Relaxed point defects in CO2 (Pa-3)

Each is one defect in a periodic cell, named by the atoms that it adds and removes. Nearby atoms may have rearranged, and its site needn't be the most stable one. Unless it was free, the lattice is the bulk crystal's, which may come from another functional.

One interstitial Br atom (BrC32O64, charge -1), loosely relaxed in r2SCAN+rVV10:
97
Lattice="10.8845 0 0 0 10.8845 0 0 0 10.8845" pbc="T T T"
C 10.784 0.035 0.025
C 5.554 10.709 0.004
Br 5.391 2.701 0.093
C 8.293 2.757 0.131
C 8.256 7.824 0.067
O 0.691 6.127 0.622
O 0.506 0.772 0.696
O 2.255 3.431 0.732
O 6.154 5.844 0.728
O 1.944 9.028 0.72
O 6.496 10.751 0.692
O 7.587 8.357 0.854
O 8.201 3.539 0.99
O 4.755 8.675 1.947
O 3.306 6.183 2.017
O 3.357 0.658 2.083
O 8.9 0.697 2.134
O 10.599 3.513 2.141
O 8.948 6.093 2.141
O 10.226 8.837 2.061
C 2.698 5.491 2.732
C 5.426 8.062 2.678
C 0.012 8.16 2.733
C 8.219 10.861 2.747
C 0.272 2.749 2.818
C 8.246 5.459 2.826
C 2.689 10.863 2.753
C 5.474 2.884 2.95
O 4.806 3.841 2.914
O 6.147 1.947 3.167
O 6.091 7.45 3.418
O 0.683 7.482 3.408
O 7.556 10.13 3.372
O 2.019 10.181 3.427
O 0.827 1.981 3.503
O 2.078 4.817 3.457
O 7.554 4.835 3.526
O 4.72 10.106 4.581
O 8.842 2.085 4.763
O 10.245 4.765 4.785
O 3.386 7.498 4.759
O 8.879 7.477 4.768
O 10.201 10.188 4.762
O 3.482 2.026 4.912
C 5.48 10.785 5.155
O 4.516 4.851 5.33
C 8.074 2.718 5.373
C 8.186 8.141 5.432
C 2.707 8.165 5.432
C 10.867 10.866 5.44
C 2.74 2.683 5.529
C 0.028 5.447 5.456
O 6.236 0.57 5.731
C 5.346 5.514 5.802
O 7.311 3.356 5.983
O 0.648 0.656 6.119
O 1.992 3.334 6.145
O 0.693 6.133 6.127
O 2.025 8.831 6.107
O 7.498 8.806 6.099
O 6.177 6.187 6.278
O 3.393 0.57 7.393
O 8.786 0.581 7.406
O 10.001 3.427 7.383
O 8.853 6.123 7.472
O 3.299 6.261 7.549
O 10.21 8.833 7.464
O 4.829 8.863 7.471
O 4.698 3.42 7.815
C 5.43 2.538 8.057
C 10.532 2.653 8.081
C 8.177 5.447 8.144
C 2.629 5.515 8.147
C 2.675 10.845 8.081
C 8.173 10.775 8.121
O 6.169 1.645 8.182
C 5.476 8.235 8.213
C 10.878 8.169 8.153
O 1.943 4.779 8.736
O 0.178 1.882 8.772
O 7.503 4.773 8.815
O 0.661 7.503 8.84
O 7.571 10.07 8.827
O 1.948 10.224 8.751
O 6.128 7.607 8.949
O 2.606 1.983 9.819
O 4.426 5.481 10.086
O 3.325 7.913 10.092
O 8.51 1.985 10.161
O 10.362 4.627 10.192
O 8.934 7.29 10.162
O 10.178 10.177 10.243
O 4.631 10.499 10.196
C 2.516 2.708 10.729
C 2.639 8.472 10.846
C 0.085 5.373 10.852
C 5.294 5.597 10.856

One interstitial Br atom (BrC32O64, charge +1), loosely relaxed in r2SCAN+rVV10:
97
Lattice="10.8845 0 0 0 10.8845 0 0 0 10.8845" pbc="T T T"
C 0.036 5.412 0.018
C 5.433 5.39 0.001
C 5.479 10.853 0.014
C 8 7.967 0.101
C 9.963 10.852 0.322
C 2.778 7.941 0.391
O 2.067 3.258 0.547
O 7.472 3.453 0.647
O 0.119 0.42 0.722
O 6.219 0.583 0.674
O 0.732 6.025 0.727
O 6.117 6.015 0.71
O 7.271 8.545 0.804
O 2.159 8.454 1.238
O 3.236 0.61 1.929
O 4.751 3.318 1.99
O 10.244 3.443 2.057
O 3.519 5.992 2.092
O 8.854 6.122 2.076
O 10.163 8.841 2.084
O 4.788 8.867 2.146
O 8.821 0.821 2.282
C 5.451 2.684 2.676
C 0.013 2.762 2.744
C 2.781 5.352 2.73
C 8.175 5.442 2.74
C 2.665 0.011 2.756
C 5.454 8.171 2.807
C 10.803 8.156 2.786
C 8.159 0.083 2.905
O 6.148 2.043 3.359
O 0.665 2.058 3.411
O 2.042 4.71 3.366
O 7.498 4.757 3.399
O 0.56 7.481 3.484
O 6.123 7.482 3.469
O 7.502 10.228 3.515
O 2.075 10.298 3.565
O 3.4 2.126 4.669
O 10.241 4.822 4.736
O 3.348 7.456 4.691
O 4.823 10.273 4.721
O 8.878 2.127 4.827
O 4.789 4.786 4.75
O 8.831 7.491 4.77
O 10.227 10.278 4.856
C 5.547 0.054 5.349
C 2.733 2.794 5.358
C 0.012 5.486 5.437
C 5.449 5.459 5.44
C 2.695 8.13 5.382
C 8.181 2.806 5.473
C 8.165 8.161 5.455
C 0.051 0.006 5.551
O 6.251 0.725 5.995
O 2.067 3.446 6.06
O 7.484 3.479 6.123
O 0.671 6.149 6.138
O 6.106 6.132 6.132
O 2.045 8.812 6.074
O 7.503 8.839 6.138
O 0.763 0.616 6.249
O 3.623 0.684 7.23
O 10.148 3.557 7.405
O 4.842 8.876 7.383
O 8.857 0.706 7.522
O 4.798 3.464 7.469
O 8.832 6.224 7.499
O 3.411 6.27 7.517
O 10.18 8.887 7.625
C 3.099 10.758 7.85
C 8.036 0.075 8.064
C 5.53 2.841 8.132
C 0.01 2.952 8.066
C 5.459 8.201 8.112
C 8.163 5.54 8.168
C 2.757 5.561 8.176
C 10.839 8.141 8.235
O 2.553 9.906 8.49
O 7.233 10.327 8.627
O 0.754 2.341 8.724
O 6.247 2.197 8.793
O 2.102 4.855 8.836
O 7.496 4.858 8.84
O 6.073 7.533 8.842
O 0.632 7.433 8.871
O 3.571 2.14 10.038
Br 1.414 10.621 10.048
O 8.955 2.205 10.23
O 4.748 4.767 10.175
O 10.224 4.802 10.192
O 4.736 10.24 10.236
O 8.751 7.426 10.273
O 3.388 7.458 10.405
C 2.827 2.715 10.733
O 9.027 10.379 10.742
C 8.212 2.836 10.877

One interstitial Br atom (BrC32O64, charge +3), loosely relaxed in r2SCAN+rVV10:
97
Lattice="10.8845 0 0 0 10.8845 0 0 0 10.8845" pbc="T T T"
C 5.398 5.482 0
C 8.093 8.078 -0.001
O 7.316 0.591 0.136
C 2.595 8.104 0.127
O 0.71 0.667 0.616
O 1.96 3.578 0.566
O 7.6 3.581 0.596
O 7.375 8.741 0.645
O 6.042 6.146 0.713
O 0.631 6.204 0.707
Br 4.087 0.174 0.79
O 1.936 8.754 0.844
O 4.75 3.348 1.987
O 10.209 3.404 2.081
O 3.347 6.029 2.079
O 8.798 6.082 2.055
O 4.605 8.58 2.1
O 10.095 8.72 2.1
O 9.085 0.577 2.283
O 2.899 0.881 2.327
C 5.467 2.704 2.65
C 8.13 5.402 2.731
C 10.846 2.709 2.767
C 2.671 5.356 2.754
C 5.392 8.025 2.769
C 10.783 8.048 2.764
C 8.287 10.82 2.844
C 2.31 0.067 2.982
O 6.169 2.02 3.286
O 1.997 4.676 3.423
O 7.459 4.722 3.406
O 0.602 7.394 3.429
O 6.16 7.458 3.435
O 7.47 10.18 3.383
O 0.604 2.013 3.455
O 1.755 10.184 3.626
O 4.654 10.27 4.601
O 4.745 4.736 4.737
O 3.355 2.055 4.783
O 8.831 2.069 4.773
O 10.186 4.77 4.781
O 8.812 7.442 4.757
O 3.377 7.461 4.799
O 10.047 10.174 4.918
C 5.346 10.878 5.324
C 8.144 2.729 5.45
C 5.414 5.4 5.427
C 8.125 8.105 5.432
C 2.712 2.734 5.486
C 10.865 5.432 5.464
C 2.708 8.104 5.51
C 10.758 10.843 5.559
O 6.036 0.603 6.04
O 7.456 3.387 6.128
O 0.659 6.095 6.146
O 6.084 6.068 6.114
O 7.436 8.768 6.103
O 0.601 0.625 6.184
O 2.068 3.411 6.184
O 2.038 8.76 6.206
O 3.337 0.649 7.413
O 8.794 0.672 7.387
O 10.22 3.395 7.423
O 8.815 6.144 7.448
O 4.808 3.399 7.462
O 3.408 6.155 7.485
O 4.746 8.84 7.467
O 10.174 8.856 7.529
C 8.137 10.826 8.006
C 0.024 2.73 8.092
C 5.471 2.722 8.139
C 8.142 5.46 8.115
C 5.398 8.132 8.131
C 2.714 5.495 8.151
C 10.86 8.187 8.198
C 2.736 10.873 8.164
O 7.475 10.092 8.64
O 6.134 2.042 8.825
O 0.71 2.063 8.762
O 2.019 4.833 8.818
O 7.471 4.778 8.785
O 6.049 7.444 8.816
O 0.663 7.522 8.868
O 2.156 10.217 8.94
O 3.281 2.361 9.954
O 9.094 2.413 10.118
O 10.244 4.927 10.105
O 4.753 4.815 10.173
O 8.806 7.426 10.233
O 10.08 10.319 10.215
O 5.376 10.451 10.175
O 3.278 7.486 10.296
C 6.425 0.058 10.538
C 2.614 2.986 10.69
C 8.358 3.013 10.796
C 10.877 5.568 10.847
C 10.835 0.052 10.856

One interstitial Br atom (BrC32O64, atomic moments summing to 0.8 μB), relaxed in r2SCAN+rVV10:
97
Lattice="10.8845 0 0 0 10.8845 0 0 0 10.8845" pbc="T T T"
C 10.803 -0.001 0.03
Br 5.433 2.706 0.025
C 8.244 8.035 0.03
C 8.447 2.895 0.134
C 5.316 5.707 0.093
O 6.332 0.239 0.608
O 0.533 0.709 0.723
O 2.125 3.333 0.694
O 0.672 6.13 0.672
O 7.577 8.704 0.713
O 1.954 8.938 0.667
O 6.103 6.239 0.765
O 8.16 3.69 0.936
O 3.404 0.682 2.012
O 4.794 8.823 1.978
O 8.865 0.743 2.086
O 3.256 6.291 2.054
O 10.205 8.872 2.056
O 10.521 3.527 2.171
O 8.872 6.213 2.189
C 2.721 0.009 2.681
C 8.183 0.033 2.711
O 4.709 3.919 2.717
C 5.434 8.183 2.717
C 10.87 8.205 2.746
C 0.233 2.78 2.836
C 2.644 5.59 2.758
C 8.182 5.559 2.866
C 5.411 3.025 2.978
O 6.119 2.134 3.242
O 2.04 10.221 3.349
O 7.498 10.205 3.334
O 0.65 7.536 3.434
O 0.831 2.028 3.501
O 2.032 4.889 3.463
O 7.489 4.907 3.542
O 6.071 7.54 3.452
O 4.682 10.097 4.634
O 10.183 10.196 4.736
O 8.85 2.086 4.755
O 10.201 4.793 4.805
O 3.378 7.445 4.782
O 8.856 7.489 4.818
O 3.484 2.05 4.855
O 4.65 4.805 5.216
C 5.441 10.803 5.174
C 8.117 2.732 5.394
C 2.695 8.131 5.433
C 10.874 10.852 5.412
C 2.75 2.689 5.502
C 0.003 5.448 5.484
C 8.171 8.175 5.467
O 6.198 0.623 5.708
C 5.416 5.507 5.74
O 7.383 3.378 6.031
O 0.678 0.623 6.088
O 2.019 3.326 6.149
O 2.012 8.816 6.086
O 7.487 8.862 6.115
O 0.691 6.102 6.163
O 6.185 6.211 6.268
O 3.396 0.519 7.37
O 8.84 0.516 7.433
O 10.024 3.395 7.394
O 4.792 8.765 7.445
O 10.213 8.761 7.464
O 3.37 6.11 7.578
O 8.825 6.081 7.55
O 4.75 3.3 7.667
C 5.484 2.43 7.931
C 2.696 10.754 8.041
C 10.616 2.634 8.054
C 8.217 10.708 8.137
O 6.213 1.558 8.194
C 2.682 5.396 8.196
C 8.141 5.408 8.215
C 5.425 8.121 8.184
C 10.881 8.099 8.155
O 0.32 1.877 8.714
O 2 10.103 8.714
O 1.996 4.685 8.816
O 0.664 7.437 8.846
O 7.593 10.016 8.84
O 7.455 4.736 8.881
O 6.06 7.481 8.926
O 2.672 1.767 9.937
O 4.752 10.067 10.134
O 8.731 2.095 10.214
O 10.332 4.71 10.166
O 8.908 7.361 10.229
O 3.294 7.596 10.192
O 10.185 10.173 10.225
O 4.531 5.154 10.307
C 2.398 2.547 10.757
C 5.543 10.585 10.814
C 0.058 5.42 10.864
C 2.622 8.265 10.871

One interstitial Br atom (BrC32O64, charge +2, atomic moments summing to 0.9 μB), loosely relaxed in r2SCAN+rVV10:
97
Lattice="10.8845 0 0 0 10.8845 0 0 0 10.8845" pbc="T T T"
C 8.231 2.836 0.01
C 0.031 5.425 0.002
C 5.436 5.357 0.018
C 5.451 10.854 0.034
C 7.987 7.938 0.086
C 2.801 7.926 0.243
C 9.9 10.861 0.352
O 2.095 3.334 0.605
O 0.081 0.424 0.717
O 6.207 0.577 0.68
O 7.488 3.455 0.657
O 6.116 5.962 0.747
O 0.711 6.061 0.708
O 7.24 8.504 0.781
O 2.149 8.521 1.015
O 3.219 0.62 1.918
O 4.753 3.351 2.004
O 10.258 3.463 2.073
O 3.438 6.053 2.059
O 8.855 6.124 2.076
O 4.734 8.834 2.122
O 10.179 8.853 2.055
O 8.857 0.828 2.283
C 5.456 2.71 2.681
C 2.734 5.404 2.729
C 8.182 5.447 2.75
C 2.672 0.006 2.75
C 0.028 2.779 2.757
C 5.414 8.158 2.79
C 10.826 8.172 2.755
C 8.186 0.089 2.9
O 0.681 2.072 3.42
O 6.155 2.062 3.356
O 2.03 4.757 3.397
O 7.509 4.767 3.42
O 0.594 7.499 3.445
O 6.096 7.486 3.457
O 7.521 10.233 3.498
O 2.103 10.272 3.559
O 3.406 2.121 4.673
O 4.783 4.797 4.735
O 3.358 7.468 4.705
O 4.85 10.27 4.705
O 8.884 2.128 4.828
O 10.221 4.824 4.764
O 8.841 7.492 4.756
O 10.255 10.281 4.858
C 5.567 0.058 5.335
C 2.729 2.779 5.361
C 5.449 5.465 5.425
C 2.711 8.137 5.408
C 8.167 8.156 5.44
C 8.191 2.807 5.477
C 0.003 5.484 5.458
C 0.071 0.002 5.567
O 6.267 0.734 5.982
O 2.054 3.423 6.064
O 7.5 3.484 6.132
O 6.112 6.132 6.117
O 2.066 8.81 6.114
O 7.496 8.824 6.123
O 0.67 6.142 6.157
O 0.772 0.607 6.282
O 3.663 0.685 7.271
O 4.82 8.873 7.42
O 8.847 0.719 7.538
O 4.81 3.476 7.465
O 10.178 3.475 7.451
O 3.409 6.203 7.475
O 8.847 6.184 7.484
O 10.17 8.878 7.619
C 3.102 10.789 7.894
C 8.02 0.083 8.066
C 5.532 2.849 8.136
C 0.043 2.874 8.11
C 2.743 5.502 8.13
C 5.461 8.19 8.122
C 8.173 5.516 8.165
C 10.849 8.157 8.238
O 2.503 9.967 8.532
O 7.212 10.329 8.617
O 6.24 2.203 8.804
O 0.806 2.282 8.772
O 2.074 4.81 8.792
O 7.501 4.848 8.847
O 6.094 7.511 8.825
O 0.663 7.478 8.885
O 3.529 2.155 10.07
Br 1.361 10.676 10.091
O 4.75 4.757 10.171
O 10.237 4.793 10.178
O 8.979 2.202 10.253
O 3.436 7.371 10.325
O 8.756 7.409 10.267
O 4.691 10.247 10.267
C 2.824 2.762 10.781
O 8.977 10.378 10.762
